Relaxed point defects in Ag2BeSiO4 (I-4)

Each is one defect in a periodic cell, named by the atoms that it adds and removes. Nearby atoms may have rearranged, and its site needn't be the most stable one. Unless it was free, the lattice is the bulk crystal's, which may come from another functional.

O in place of one Ag atom (Ag15Be8O33Si8, charge +1), loosely relaxed in r2SCAN:
64
Lattice="-9.7324 0 0 0 -9.7324 0 -4.8662 -4.8662 7.5017" pbc="T T T"
Be -2.463 -7.199 0.015
Ag -4.862 -4.862 0.012
Ag -4.921 -9.707 0.063
O -7.888 -8.516 0.879
O -3.002 -8.475 0.928
O -6.741 -6.078 0.906
O -7.875 -3.655 0.93
O -6.744 -1.216 0.89
O -1.818 -1.165 0.878
O -1.839 -6.043 0.965
O -2.957 -3.603 0.978
Si -7.336 -9.722 1.808
Ag -9.69 -7.352 1.766
Ag -4.903 -2.447 1.831
Si -2.432 -9.61 1.922
Ag -4.897 -7.256 1.924
Si -7.302 -4.876 1.866
Si -2.399 -4.835 1.916
Ag -9.711 -2.463 1.898
O -6.097 -9.182 2.748
O -8.534 -10.321 2.751
O -3.61 -10.334 2.751
O -10.936 -9.13 2.832
O -8.509 -5.448 2.812
O -3.624 -5.411 2.831
O -6.085 -4.303 2.799
O -10.912 -4.255 2.86
Be -9.705 -9.746 3.729
Be -4.872 -9.737 3.688
Ag -7.288 -7.313 3.709
Ag -7.287 -2.416 3.67
Ag -2.491 -12.189 3.806
Ag -12.158 -7.23 3.847
Be -9.695 -4.899 3.777
Be -4.889 -4.886 3.764
O -10.275 -11.03 4.607
O -5.408 -10.97 4.593
O -4.303 -8.516 4.615
O -9.125 -8.541 4.688
O -10.292 -6.095 4.709
O -5.486 -6.117 4.663
O -4.329 -3.687 4.728
O -9.021 -3.718 4.805
Ag -7.26 -9.783 5.519
Si -9.721 -12.182 5.627
Si -4.895 -12.161 5.591
Ag -12.157 -9.714 5.585
Si -9.687 -7.31 5.609
Si -4.855 -7.303 5.596
Ag -12.306 -4.862 5.863
Ag -7.291 -4.716 5.938
O -10.983 -12.759 6.496
O -6.209 -12.615 6.46
O -13.429 -11.586 6.544
O -13.307 -6.794 6.462
O -8.424 -6.685 6.494
O -8.593 -11.536 6.62
O -10.85 -7.888 6.604
O -6.03 -7.938 6.565
Be -7.281 -7.433 7.405
O -5.914 -5.334 7.403
Be -12.191 -12.167 7.483
Ag -14.559 -9.758 7.473
Be -12.159 -7.322 7.465

O in place of one Ag atom (Ag15Be8O33Si8, charge -1), loosely relaxed in r2SCAN:
64
Lattice="-9.7324 0 0 0 -9.7324 0 -4.8662 -4.8662 7.5017" pbc="T T T"
Ag -9.723 -4.892 0.002
Ag -4.879 -4.871 0.008
O -1.331 -0.285 0.334
O -7.858 -8.502 0.874
O -6.731 -6.082 0.933
O -7.838 -3.663 0.921
O -6.725 -1.213 0.88
O -3.091 -8.374 0.954
O -1.834 -6.065 0.98
O -3.025 -3.712 0.969
O -1.858 -1.506 1.119
Si -2.347 -9.623 1.74
Ag -9.69 -7.365 1.736
Si -7.334 -9.727 1.794
Ag -4.913 -7.278 1.883
Si -7.287 -4.868 1.876
Si -2.423 -4.885 1.937
Ag -4.88 -2.405 1.883
Ag -9.614 -2.514 1.951
O -3.617 -10.236 2.658
O -8.533 -10.297 2.75
O -6.12 -9.191 2.768
O -10.962 -9.106 2.818
O -8.511 -5.419 2.808
O -6.062 -4.304 2.804
O -3.631 -5.46 2.87
O -10.964 -4.287 2.881
Be -4.834 -9.716 3.647
Ag -7.268 -12.141 3.741
Ag -2.513 -12.1 3.724
Be -9.734 -9.718 3.697
Ag -7.297 -7.302 3.716
Ag -12.128 -7.294 3.789
Be -9.716 -4.87 3.782
Be -4.865 -4.885 3.784
O -10.309 -10.961 4.617
O -5.349 -10.984 4.58
O -4.332 -8.511 4.635
O -9.136 -8.528 4.671
O -10.247 -6.079 4.737
O -5.471 -6.11 4.685
O -4.296 -3.677 4.72
O -9.117 -3.631 4.698
Ag -7.226 -9.76 5.497
Si -4.856 -12.167 5.622
Si -9.725 -12.133 5.596
Ag -12.18 -9.706 5.55
Si -9.696 -7.327 5.632
Si -4.868 -7.305 5.624
Ag -7.256 -4.806 5.65
Ag -12.226 -4.881 5.744
O -10.928 -12.713 6.533
O -6.108 -12.592 6.544
O -13.358 -11.556 6.52
O -8.529 -11.503 6.523
O -13.349 -6.791 6.507
O -10.92 -7.908 6.55
O -6.062 -7.936 6.564
O -8.49 -6.798 6.601
Be -12.159 -12.163 7.473
Be -7.31 -12.083 7.48
Be -7.311 -7.458 7.472
Be -12.166 -7.31 7.456
Ag -9.697 -4.867 7.468

O in place of one Ag atom (Ag15Be8O33Si8, charge -3), loosely relaxed in r2SCAN:
64
Lattice="-9.7324 0 0 0 -9.7324 0 -4.8662 -4.8662 7.5017" pbc="T T T"
Ag -9.728 -4.864 0.007
Be -7.276 -2.38 0.004
Ag -4.853 -9.763 0.064
Be -2.504 -2.59 0.063
O -0.862 -9.721 0.663
O -2.988 -4.006 0.667
O -3.042 -8.546 0.827
O -7.767 -8.476 0.935
O -6.747 -6.031 0.895
O -7.873 -3.602 0.94
O -1.788 -6.251 0.974
O -6.715 -1.189 1.005
Ag -9.699 -2.039 1.439
O -2.351 -1.73 1.371
Ag -9.778 -7.652 1.573
Si -2.208 -9.787 1.692
Ag -4.81 -7.35 1.82
Si -2.381 -4.987 1.816
Si -7.295 -9.675 1.904
Si -7.28 -4.818 1.858
Ag -4.714 -2.315 1.988
O -3.654 -10.031 2.723
O -10.92 -4.35 2.718
O -6.019 -4.252 2.741
O -3.611 -5.462 2.792
O -8.454 -5.396 2.818
O -8.472 -10.235 2.887
O -6.117 -9.061 2.869
O -11.065 -9.196 3.039
Be -4.797 -9.624 3.69
Ag -2.404 -7.312 3.697
Ag -7.346 -7.225 3.741
Be -4.832 -4.853 3.718
Be -9.7 -4.85 3.712
Ag -2.373 -2.424 3.656
Be -9.746 -9.71 3.785
Ag -7.333 -2.447 3.77
O -5.337 -10.907 4.566
O -5.388 -6.076 4.641
O -4.262 -3.628 4.645
O -10.29 -10.959 4.704
O -9.146 -8.524 4.747
O -10.258 -6.068 4.688
O -9.163 -3.641 4.679
O -4.303 -8.476 4.752
Si -4.863 -12.13 5.544
Ag -12.179 -9.734 5.47
Si -9.73 -12.179 5.62
Ag -7.206 -9.753 5.577
Si -9.715 -7.28 5.634
Si -4.826 -7.226 5.658
Ag -12.18 -4.853 5.668
Ag -6.958 -4.99 6.087
O -6.205 -12.557 6.315
O -10.965 -12.734 6.535
O -13.413 -11.594 6.545
O -13.311 -6.682 6.539
O -8.563 -11.565 6.579
O -10.933 -7.817 6.58
O -6.035 -7.79 6.61
O -8.492 -6.765 6.574
Be -7.311 -12.202 7.426
Be -12.17 -12.153 7.485
Ag -9.836 -9.733 7.468

O in place of one Ag atom (Ag15Be8O33Si8, charge -2, atomic moments summing to 0.9 μB), loosely relaxed in r2SCAN:
64
Lattice="-9.7324 0 0 0 -9.7324 0 -4.8662 -4.8662 7.5017" pbc="T T T"
Be -2.482 -2.575 0.046
Ag -4.874 -9.737 0.061
O -0.813 -9.729 0.697
O -3.003 -3.936 0.737
O -3.019 -8.56 0.847
O -7.791 -8.467 0.94
O -6.737 -6.034 0.876
O -7.871 -3.611 0.936
O -1.798 -6.231 0.971
O -6.724 -1.187 0.995
O -2.177 -1.65 1.318
Ag -9.647 -2.063 1.442
Ag -9.781 -7.638 1.532
Si -2.242 -9.753 1.751
Ag -4.822 -7.335 1.833
Si -2.389 -4.974 1.836
Si -7.286 -4.836 1.848
Si -7.299 -9.676 1.898
Ag -4.743 -2.342 1.972
O -3.642 -10.127 2.733
O -10.932 -4.335 2.739
O -6.036 -4.269 2.747
O -6.099 -9.084 2.847
O -3.625 -5.474 2.792
O -8.474 -5.427 2.789
O -8.488 -10.227 2.872
O -11.066 -9.145 3.039
Be -4.803 -9.656 3.697
Ag -7.328 -7.234 3.737
Be -9.7 -4.853 3.704
Be -4.843 -4.861 3.722
Ag -12.106 -2.435 3.664
Ag -7.325 -2.442 3.741
Be -9.744 -9.693 3.8
Ag -12.144 -7.266 3.762
O -5.368 -10.923 4.588
O -4.262 -3.628 4.631
O -10.288 -10.948 4.704
O -4.304 -8.484 4.731
O -10.246 -6.057 4.702
O -5.406 -6.071 4.664
O -9.147 -3.633 4.661
O -9.128 -8.512 4.755
Ag -12.177 -9.73 5.518
Si -9.723 -12.176 5.611
Si -4.865 -12.15 5.554
Ag -7.22 -9.757 5.576
Si -9.706 -7.271 5.644
Si -4.835 -7.242 5.652
Ag -12.195 -4.862 5.669
Ag -7.134 -4.933 5.896
O -6.165 -12.629 6.377
O -10.955 -12.742 6.527
O -13.408 -11.602 6.54
O -8.546 -11.583 6.575
O -10.925 -7.82 6.581
O -6.046 -7.809 6.601
O -13.33 -6.697 6.551
O -8.493 -6.744 6.603
Be -7.307 -12.201 7.431
Be -12.161 -12.154 7.474
Ag -14.591 -9.732 7.497
Ag -9.812 -9.74 7.468
Be -12.137 -7.256 7.5

O in place of one Be atom (Ag16Be7O33Si8, charge +2, atomic moments summing to 1.9 μB), loosely relaxed in r2SCAN:
64
Lattice="-9.7324 0 0 0 -9.7324 0 -4.8662 -4.8662 7.5017" pbc="T T T"
Be -7.345 -7.362 0.017
Ag -9.747 -9.706 0.124
Be -7.281 -2.466 0.123
O -3.166 -8.58 0.737
O -3.017 -3.722 0.819
O -1.858 -6.159 0.932
O -6.778 -6.129 0.931
O -1.893 -1.223 0.924
O -7.885 -8.618 0.984
O -6.594 -1.244 1.027
O -7.878 -3.64 1.082
Si -2.568 -9.704 1.764
Ag -4.845 -7.258 1.788
Si -2.437 -4.878 1.815
Ag -4.751 -2.527 1.805
Si -7.18 -9.732 1.937
Si -7.388 -4.967 1.885
Ag -10.05 -7.258 2.1
Ag -9.898 -1.902 2.362
O -11.177 -8.951 2.677
O -8.658 -5.588 2.73
O -3.69 -5.397 2.738
O -10.97 -4.275 2.744
O -3.694 -10.323 2.776
O -6.001 -9.044 2.851
O -8.151 -10.51 3.038
O -6.235 -4.486 2.969
Ag -7.129 -2.56 3.425
O -8.801 -8.076 3.544
Be -9.786 -4.857 3.715
Be -4.84 -9.745 3.781
Ag -2.596 -7.172 3.803
Be -4.86 -4.917 3.768
Ag -2.562 -2.59 3.777
Ag -6.991 -7.181 3.939
O -10.476 -11.182 4.59
O -9.124 -3.691 4.634
O -5.506 -10.981 4.667
O -9.38 -8.56 4.727
O -5.277 -6.185 4.747
O -10.379 -6.054 4.723
O -4.363 -3.66 4.66
O -4.171 -8.632 4.836
Ag -11.946 -9.758 5.213
Ag -7.414 -9.748 5.477
Si -9.768 -12.265 5.599
Si -4.914 -12.185 5.627
Ag -7.306 -4.868 5.647
Si -4.747 -7.383 5.748
Si -9.808 -7.198 5.705
Ag -12.267 -4.869 5.73
O -6.135 -12.781 6.53
O -8.561 -11.566 6.465
O -8.442 -6.768 6.455
O -10.942 -12.812 6.604
O -13.428 -11.648 6.57
O -6.024 -7.946 6.588
O -10.916 -7.887 6.662
O -13.331 -6.741 6.696
Be -7.367 -12.191 7.405
Ag -14.492 -9.764 7.446
Ag -9.825 -9.812 7.415
Be -7.255 -7.353 7.464
Ag -9.807 -4.937 7.463

O in place of one Be atom (Ag16Be7O33Si8, charge -2), loosely relaxed in r2SCAN:
64
Lattice="-9.7324 0 0 0 -9.7324 0 -4.8662 -4.8662 7.5017" pbc="T T T"
Be -2.378 -2.337 0.033
Ag -9.76 -9.755 0.146
O -6.594 -1.23 0.832
O -7.86 -8.605 0.857
O -3.107 -8.483 0.895
O -1.903 -6.042 0.888
O -7.798 -3.687 0.861
O -6.751 -6.186 0.969
O -2.971 -3.588 0.964
O -1.867 -1.126 1.002
Ag -4.857 -7.21 1.731
Si -7.226 -9.795 1.791
Si -7.288 -4.907 1.817
Si -2.534 -9.654 1.895
Si -2.364 -4.829 1.854
Ag -4.897 -2.433 1.892
Ag -9.685 -2.37 2.145
Ag -9.577 -7.587 2.225
O -8.345 -10.465 2.72
O -6.065 -9.135 2.74
O -6.043 -4.358 2.735
O -10.842 -4.275 2.718
O -3.761 -10.302 2.769
O -8.497 -5.404 2.79
O -3.578 -5.326 2.842
O -11.22 -8.969 2.891
Be -4.929 -9.716 3.73
Ag -7.135 -7.24 3.727
Ag -2.408 -7.105 3.692
Be -4.866 -4.856 3.74
Be -9.672 -4.814 3.763
Ag -2.7 -2.569 3.81
Ag -7.275 -2.543 3.75
O -10.484 -11.453 4.121
O -8.952 -8.242 4.628
O -5.497 -10.906 4.741
O -4.343 -8.527 4.698
O -5.363 -6.071 4.701
O -10.271 -5.974 4.726
O -9.118 -3.638 4.745
O -4.434 -3.612 4.691
Ag -7.529 -9.802 5.244
Ag -12.147 -9.552 5.178
Si -9.863 -12.048 5.574
Si -9.626 -7.184 5.621
Ag -7.29 -4.819 5.609
Si -4.925 -12.129 5.673
Si -4.83 -7.29 5.656
Ag -12.211 -4.884 5.662
O -10.506 -10.486 5.961
O -11.005 -12.849 6.504
O -8.505 -11.643 6.491
O -10.816 -7.832 6.538
O -13.292 -6.751 6.522
O -6.097 -12.748 6.611
O -13.424 -11.599 6.578
O -6.015 -7.785 6.648
O -8.46 -6.614 6.635
Ag -9.719 -14.528 7.411
Be -12.177 -12.192 7.446
Ag -9.446 -9.591 7.432
Be -12.062 -7.331 7.446
Be -7.324 -12.149 7.481
Ag -4.857 -9.733 7.483

O in place of one Be atom (Ag16Be7O33Si8, charge -4), loosely relaxed in r2SCAN:
64
Lattice="-9.7324 0 0 0 -9.7324 0 -4.8662 -4.8662 7.5017" pbc="T T T"
Ag -9.703 -4.865 0.016
Ag -4.541 -4.59 0.04
Be -2.411 -2.346 0.008
Ag -9.746 -9.707 0.168
O -3.125 -8.465 0.823
O -7.743 -3.753 0.828
O -7.847 -8.679 0.862
O -1.933 -6.033 0.855
O -6.576 -1.286 0.87
O -1.902 -1.095 0.901
O -2.942 -3.538 1.034
O -6.854 -6.322 1.156
Ag -4.813 -7.141 1.631
Si -7.172 -9.82 1.821
Si -2.511 -9.616 1.823
Si -7.282 -4.929 1.851
Si -2.374 -4.841 1.865
Ag -4.877 -2.404 1.982
Ag -9.706 -2.301 1.976
Ag -9.561 -7.403 2.134
O -5.975 -9.119 2.692
O -11.11 -8.916 2.697
O -10.853 -4.325 2.718
O -8.237 -10.455 2.813
O -3.686 -10.245 2.77
O -8.513 -5.342 2.828
O -6.045 -4.365 2.768
O -3.578 -5.353 2.865
Be -4.875 -9.687 3.732
Ag -7.136 -7.298 3.711
Ag -2.414 -7.188 3.711
Be -4.86 -4.856 3.752
Be -9.713 -4.774 3.78
Ag -7.413 -2.587 3.787
Ag -2.611 -2.566 3.898
O -10.429 -11.476 4.108
O -8.993 -8.23 4.566
O -5.435 -10.884 4.733
O -4.335 -8.476 4.695
O -10.305 -5.991 4.662
O -5.387 -6.042 4.743
O -4.4 -3.591 4.663
O -9.184 -3.713 4.83
Ag -12.06 -9.612 5.144
Ag -7.619 -9.82 5.25
Si -9.917 -11.959 5.608
Si -9.678 -7.195 5.571
Ag -7.331 -4.816 5.565
Si -4.899 -12.118 5.661
Si -4.856 -7.283 5.674
Ag -12.192 -4.925 5.666
O -8.408 -11.68 6.329
O -10.59 -10.562 6.339
O -10.93 -7.751 6.423
O -11.016 -12.898 6.538
O -6.067 -12.759 6.588
O -13.436 -11.64 6.639
O -6.061 -7.819 6.62
O -13.366 -6.741 6.601
O -8.512 -6.673 6.613
Be -7.341 -12.135 7.388
Be -12.07 -7.351 7.439
Ag -9.722 -4.828 7.361
Be -12.161 -12.221 7.477

O in place of one Be atom (Ag16Be7O33Si8, charge +1, atomic moments summing to 1 μB), loosely relaxed in r2SCAN:
64
Lattice="-9.7324 0 0 0 -9.7324 0 -4.8662 -4.8662 7.5017" pbc="T T T"
Be -7.343 -7.381 0.035
Ag -4.951 -0.086 0.004
Ag -9.734 -9.696 0.139
Be -7.291 -2.463 0.123
O -3.152 -8.587 0.725
O -3.02 -3.715 0.817
O -1.868 -6.155 0.91
O -6.773 -6.144 0.933
O -1.888 -1.23 0.918
O -7.882 -8.618 1.007
O -7.888 -3.67 1.015
O -6.615 -1.243 1.025
Si -2.551 -9.708 1.757
Ag -4.843 -7.273 1.788
Si -2.437 -4.878 1.801
Si -7.378 -4.955 1.863
Ag -4.798 -2.539 1.856
Si -7.2 -9.752 1.964
Ag -10.024 -7.255 2.071
Ag -9.84 -1.96 2.332
O -11.156 -8.952 2.657
O -8.638 -5.568 2.732
O -3.682 -5.406 2.727
O -10.965 -4.296 2.732
O -3.69 -10.307 2.763
O -6.001 -9.049 2.855
O -6.2 -4.492 2.911
O -8.18 -10.468 3.049
O -8.794 -8.044 3.567
Ag -7.187 -2.603 3.586
Be -9.789 -4.866 3.713
Be -4.858 -4.904 3.74
Ag -2.557 -2.563 3.749
Be -4.827 -9.734 3.788
Ag -2.576 -7.183 3.787
Ag -6.981 -7.161 3.929
O -10.491 -11.199 4.607
O -4.363 -3.65 4.64
O -5.438 -10.93 4.716
O -9.379 -8.547 4.738
O -5.272 -6.158 4.738
O -10.393 -6.064 4.713
O -9.163 -3.733 4.674
O -4.168 -8.591 4.816
Ag -11.957 -9.746 5.253
Ag -7.417 -9.785 5.43
Si -9.792 -12.275 5.606
Si -4.895 -12.177 5.625
Ag -7.295 -4.861 5.636
Si -4.753 -7.361 5.738
Si -9.814 -7.191 5.708
Ag -12.269 -4.853 5.717
O -6.131 -12.774 6.515
O -8.572 -11.579 6.468
O -8.452 -6.749 6.457
O -10.939 -12.841 6.635
O -13.419 -11.692 6.597
O -6.041 -7.924 6.559
O -10.915 -7.869 6.67
O -13.34 -6.725 6.69
Be -7.368 -12.194 7.391
Ag -14.517 -9.771 7.44
Ag -9.833 -9.814 7.416
Be -7.262 -7.345 7.458

O in place of one Be atom (Ag16Be7O33Si8, charge -1, atomic moments summing to 0.9 μB), loosely relaxed in r2SCAN:
64
Lattice="-9.7324 0 0 0 -9.7324 0 -4.8662 -4.8662 7.5017" pbc="T T T"
Be -2.375 -2.338 0.031
Ag -9.77 -9.756 0.169
O -6.591 -1.203 0.816
O -7.883 -8.586 0.869
O -3.096 -8.481 0.905
O -6.752 -6.159 0.941
O -1.893 -6.051 0.9
O -7.834 -3.653 0.9
O -2.981 -3.602 0.938
O -1.861 -1.131 1.013
Ag -4.866 -7.19 1.701
Si -7.216 -9.777 1.785
Si -7.293 -4.903 1.815
Si -2.361 -4.825 1.848
Si -2.547 -9.667 1.905
Ag -4.898 -2.443 1.895
Ag -9.615 -2.41 2.188
Ag -9.615 -7.622 2.283
O -8.324 -10.479 2.726
O -6.07 -9.111 2.744
O -6.048 -4.359 2.736
O -10.837 -4.258 2.714
O -3.778 -10.316 2.769
O -8.501 -5.427 2.785
O -3.566 -5.322 2.842
O -11.246 -8.994 2.945
Be -4.934 -9.708 3.727
Ag -7.138 -7.207 3.74
Ag -2.455 -7.118 3.694
Be -4.857 -4.848 3.734
Be -9.678 -4.838 3.765
Ag -7.238 -2.572 3.78
Ag -2.655 -2.541 3.829
O -10.416 -11.464 4.079
O -8.97 -8.252 4.623
O -5.511 -10.891 4.749
O -4.325 -8.53 4.707
O -5.354 -6.068 4.697
O -10.291 -5.995 4.719
O -4.417 -3.584 4.669
O -9.113 -3.671 4.76
Ag -7.51 -9.765 5.159
Ag -12.209 -9.604 5.234
Si -9.857 -12.076 5.562
Si -9.646 -7.188 5.629
Ag -7.28 -4.834 5.616
Si -4.931 -12.124 5.67
Si -4.825 -7.283 5.659
Ag -12.214 -4.876 5.662
O -10.499 -10.473 5.933
O -11.009 -12.843 6.504
O -8.511 -11.618 6.475
O -10.829 -7.859 6.549
O -13.289 -6.743 6.523
O -6.1 -12.749 6.606
O -13.417 -11.574 6.556
O -6.015 -7.783 6.641
O -8.472 -6.626 6.634
Ag -9.712 -14.525 7.403
Be -12.188 -12.181 7.449
Ag -9.389 -9.593 7.36
Be -7.325 -12.143 7.479
Ag -4.873 -9.729 7.469
Be -12.071 -7.32 7.456

O in place of one Be atom (Ag16Be7O33Si8, charge -3, atomic moments summing to 0.9 μB), loosely relaxed in r2SCAN:
64
Lattice="-9.7324 0 0 0 -9.7324 0 -4.8662 -4.8662 7.5017" pbc="T T T"
Ag -4.577 -4.628 0.03
Be -2.395 -2.344 0.004
Ag -9.747 -9.73 0.159
O -7.754 -3.743 0.821
O -7.854 -8.659 0.876
O -3.127 -8.473 0.856
O -1.91 -6.034 0.872
O -6.594 -1.274 0.858
O -1.89 -1.105 0.927
O -2.944 -3.55 1.002
O -6.798 -6.28 1.088
Ag -4.826 -7.182 1.699
Si -7.198 -9.824 1.822
Si -2.516 -9.633 1.847
Si -7.278 -4.923 1.832
Si -2.36 -4.827 1.855
Ag -4.882 -2.407 1.939
Ag -9.717 -2.302 2.045
Ag -9.569 -7.444 2.15
O -6.008 -9.144 2.719
O -6.035 -4.359 2.744
O -10.841 -4.279 2.71
O -8.28 -10.477 2.792
O -3.701 -10.275 2.779
O -11.139 -8.935 2.756
O -8.499 -5.362 2.815
O -3.569 -5.33 2.852
Be -4.889 -9.707 3.739
Ag -7.141 -7.291 3.72
Ag -2.404 -7.144 3.686
Be -4.862 -4.858 3.746
Be -9.692 -4.772 3.762
Ag -7.321 -2.573 3.769
Ag -2.657 -2.578 3.853
O -10.481 -11.42 4.163
O -8.991 -8.236 4.578
O -5.455 -10.899 4.746
O -4.324 -8.499 4.691
O -5.383 -6.063 4.709
O -10.284 -5.96 4.684
O -4.418 -3.612 4.687
O -9.167 -3.638 4.764
Ag -12.054 -9.563 5.124
Ag -7.601 -9.823 5.254
Si -9.893 -12.008 5.616
Si -9.662 -7.183 5.576
Ag -7.329 -4.81 5.581
Si -4.909 -12.13 5.677
Si -4.849 -7.29 5.655
Ag -12.203 -4.914 5.66
O -10.6 -10.548 6.218
O -8.458 -11.661 6.418
O -10.899 -7.772 6.443
O -10.997 -12.897 6.546
O -6.086 -12.759 6.602
O -13.426 -11.64 6.624
O -6.05 -7.817 6.612
O -13.35 -6.74 6.569
O -8.491 -6.652 6.608
Be -7.337 -12.141 7.433
Be -12.076 -7.345 7.433
Ag -9.72 -4.841 7.396
Be -12.168 -12.228 7.478
Ag -14.568 -9.729 7.495

O in place of one Si atom (Ag16Be8O33Si7, charge +2), loosely relaxed in r2SCAN:
64
Lattice="-9.7324 0 0 0 -9.7324 0 -4.8662 -4.8662 7.5017" pbc="T T T"
Be -7.259 -7.325 0.039
Be -2.279 -2.408 0.032
Ag -9.711 -9.631 0.127
Be -2.415 -7.276 0.059
O -6.684 -6.039 0.841
O -7.849 -3.629 0.823
O -1.856 -6.047 0.943
O -3.029 -3.597 0.914
O -6.67 -1.16 0.875
O -2.913 -8.552 0.985
O -7.854 -8.487 1.024
O -1.723 -1.251 1.075
Ag -4.865 -2.427 1.72
Ag -4.928 -7.337 1.771
Si -7.3 -4.863 1.775
Si -2.479 -4.837 1.841
Ag -9.654 -2.449 1.83
Si -7.224 -9.714 1.906
Si -2.338 -9.744 1.95
Ag -9.672 -7.325 2.167
O -8.56 -5.415 2.716
O -3.712 -5.42 2.741
O -8.428 -10.386 2.817
O -6.02 -9.148 2.838
O -11.01 -4.267 2.818
O -6.141 -4.291 2.769
O -3.564 -10.31 2.869
O -10.853 -9.153 2.908
Ag -2.648 -7.344 3.506
Be -9.688 -4.662 3.566
Be -4.801 -9.719 3.749
Be -4.946 -4.907 3.674
Ag -7.279 -2.518 3.679
Ag -2.474 -2.465 3.727
Be -9.641 -9.834 3.806
Ag -7.667 -7.248 4.497
O -5.563 -6.216 4.583
O -10.312 -11.04 4.728
O -5.372 -10.946 4.703
O -10.886 -6.152 4.69
O -9.172 -3.736 4.718
O -4.398 -3.717 4.673
O -4.208 -8.531 4.751
O -8.93 -8.835 4.913
Ag -7.225 -9.977 5.398
Si -4.829 -12.19 5.613
Ag -12.161 -9.807 5.611
Si -4.875 -7.311 5.621
Si -9.721 -12.247 5.674
O -10.326 -6.942 5.662
Ag -12.283 -4.695 5.688
Ag -7.076 -4.704 5.743
O -11.237 -7.78 6.295
O -13.294 -11.673 6.503
O -8.106 -6.467 6.51
O -6.049 -12.665 6.592
O -8.518 -11.648 6.601
O -5.996 -7.953 6.619
O -13.481 -6.562 6.555
O -10.879 -12.881 6.659
Ag -9.653 -9.473 7.133
Ag -9.497 -5.058 7.348
Ag -4.866 -9.837 7.486
Be -12.309 -7.155 7.498

O in place of one Si atom (Ag16Be8O33Si7, charge -2), loosely relaxed in r2SCAN:
64
Lattice="-9.7324 0 0 0 -9.7324 0 -4.8662 -4.8662 7.5017" pbc="T T T"
Ag -4.736 -0.102 0.013
Ag -9.73 -9.667 0.071
Be -7.287 -7.342 0.051
Be -2.408 -7.284 0.074
Be -2.28 -2.338 0.06
O -7.788 -3.706 0.718
O -6.709 -6.119 0.923
O -1.842 -6.028 0.937
O -2.98 -3.576 0.935
O -6.775 -1.227 0.859
O -7.894 -8.528 1.009
O -2.778 -8.52 1.081
O -1.617 -1.276 1.158
Ag -4.872 -2.414 1.682
Ag -4.88 -7.363 1.799
Si -7.294 -4.876 1.777
Si -2.465 -4.823 1.841
Si -7.27 -9.77 1.876
Ag -9.57 -2.563 1.852
Si -2.27 -9.772 1.992
Ag -9.713 -7.351 2.124
O -5.993 -9.254 2.731
O -3.71 -5.39 2.72
O -8.575 -5.336 2.705
O -6.134 -4.25 2.744
O -8.449 -10.438 2.791
O -10.991 -4.24 2.786
O -3.545 -10.327 2.856
O -10.833 -9.218 2.983
Ag -2.606 -7.381 3.633
Be -4.808 -9.742 3.711
Be -4.943 -4.901 3.667
Be -9.785 -4.819 3.705
Ag -7.33 -2.542 3.783
Ag -2.462 -2.474 3.762
Be -9.613 -9.891 3.855
Ag -7.875 -7.122 4.378
O -10.747 -6.025 4.448
O -5.494 -6.175 4.531
O -10.307 -11.149 4.707
O -5.351 -10.959 4.661
O -4.29 -8.543 4.708
O -4.404 -3.691 4.658
O -9.189 -3.771 4.76
O -8.969 -8.927 4.865
Ag -7.143 -9.863 5.429
Si -4.838 -12.174 5.608
Ag -12.057 -9.777 5.589
Si -4.915 -7.293 5.568
Ag -12.295 -4.739 5.637
Si -9.739 -12.294 5.721
O -10.281 -6.684 5.745
Ag -7.147 -4.751 5.796
O -11.224 -7.661 6.202
O -13.324 -11.66 6.525
O -13.501 -6.601 6.514
O -6.054 -12.639 6.581
O -6.007 -7.899 6.607
O -10.954 -12.865 6.657
O -8.569 -11.737 6.694
O -8.144 -6.414 6.721
Ag -9.571 -9.284 7.045
Ag -4.889 -9.784 7.439
Be -12.275 -7.188 7.386

O in place of one Si atom (Ag16Be8O33Si7, charge -4), loosely relaxed in r2SCAN:
64
Lattice="-9.7324 0 0 0 -9.7324 0 -4.8662 -4.8662 7.5017" pbc="T T T"
O -5.902 -3.269 0.014
Be -7.345 -7.248 0.105
Be -7.213 -2.55 0.337
O -2.918 -3.523 0.687
O -1.894 -5.987 0.8
O -1.781 -1.167 0.858
O -2.87 -8.442 1.005
O -6.726 -1.103 1.004
O -7.931 -8.483 1.051
O -6.843 -6.078 1.09
O -7.999 -3.603 1.342
Ag -4.933 -7.259 1.721
Si -2.421 -4.697 1.668
Si -2.371 -9.751 1.839
Ag -9.895 -7.308 1.798
Ag -9.748 -2.228 1.798
Ag -4.8 -2.565 1.94
Si -7.245 -9.656 1.975
Si -7.345 -4.905 2.08
O -10.879 -4.091 2.492
O -3.671 -5.158 2.603
O -3.622 -10.324 2.715
O -10.87 -9.327 2.82
O -8.405 -10.376 2.874
O -6.008 -9.073 2.852
O -8.6 -5.478 2.949
O -6.164 -4.385 3.072
Ag -2.668 -7.34 3.321
Be -9.897 -4.763 3.619
Be -4.767 -9.712 3.699
Ag -2.494 -2.478 3.725
Be -9.694 -9.959 3.819
Be -4.772 -4.874 3.77
Ag -7.375 -12.209 3.877
O -11.023 -5.77 4.071
Ag -8.524 -7.284 4.165
O -10.395 -11.242 4.588
O -5.332 -10.924 4.639
O -4.092 -8.61 4.688
O -5.014 -6.137 4.687
O -4.245 -3.609 4.728
O -9.325 -3.839 4.786
O -9.164 -9.087 4.952
O -10.748 -6.695 5.229
Ag -7.137 -9.633 5.439
Ag -11.585 -9.006 5.547
Si -4.809 -12.102 5.623
Si -4.617 -7.372 5.63
Si -9.845 -12.326 5.676
Ag -7.069 -4.706 5.737
Ag -12.19 -4.868 5.918
O -7.987 -6.52 6.233
O -6.084 -12.62 6.499
O -8.581 -11.754 6.539
O -5.845 -7.935 6.535
O -13.404 -11.574 6.643
O -11.019 -12.737 6.718
O -13.208 -6.929 6.705
Ag -9.563 -9.861 7.242
Ag -9.746 -5.786 7.185
Be -7.13 -7.23 7.285
Be -7.318 -12.128 7.464
Ag -14.397 -9.703 7.497
Ag -14.491 -4.891 7.484
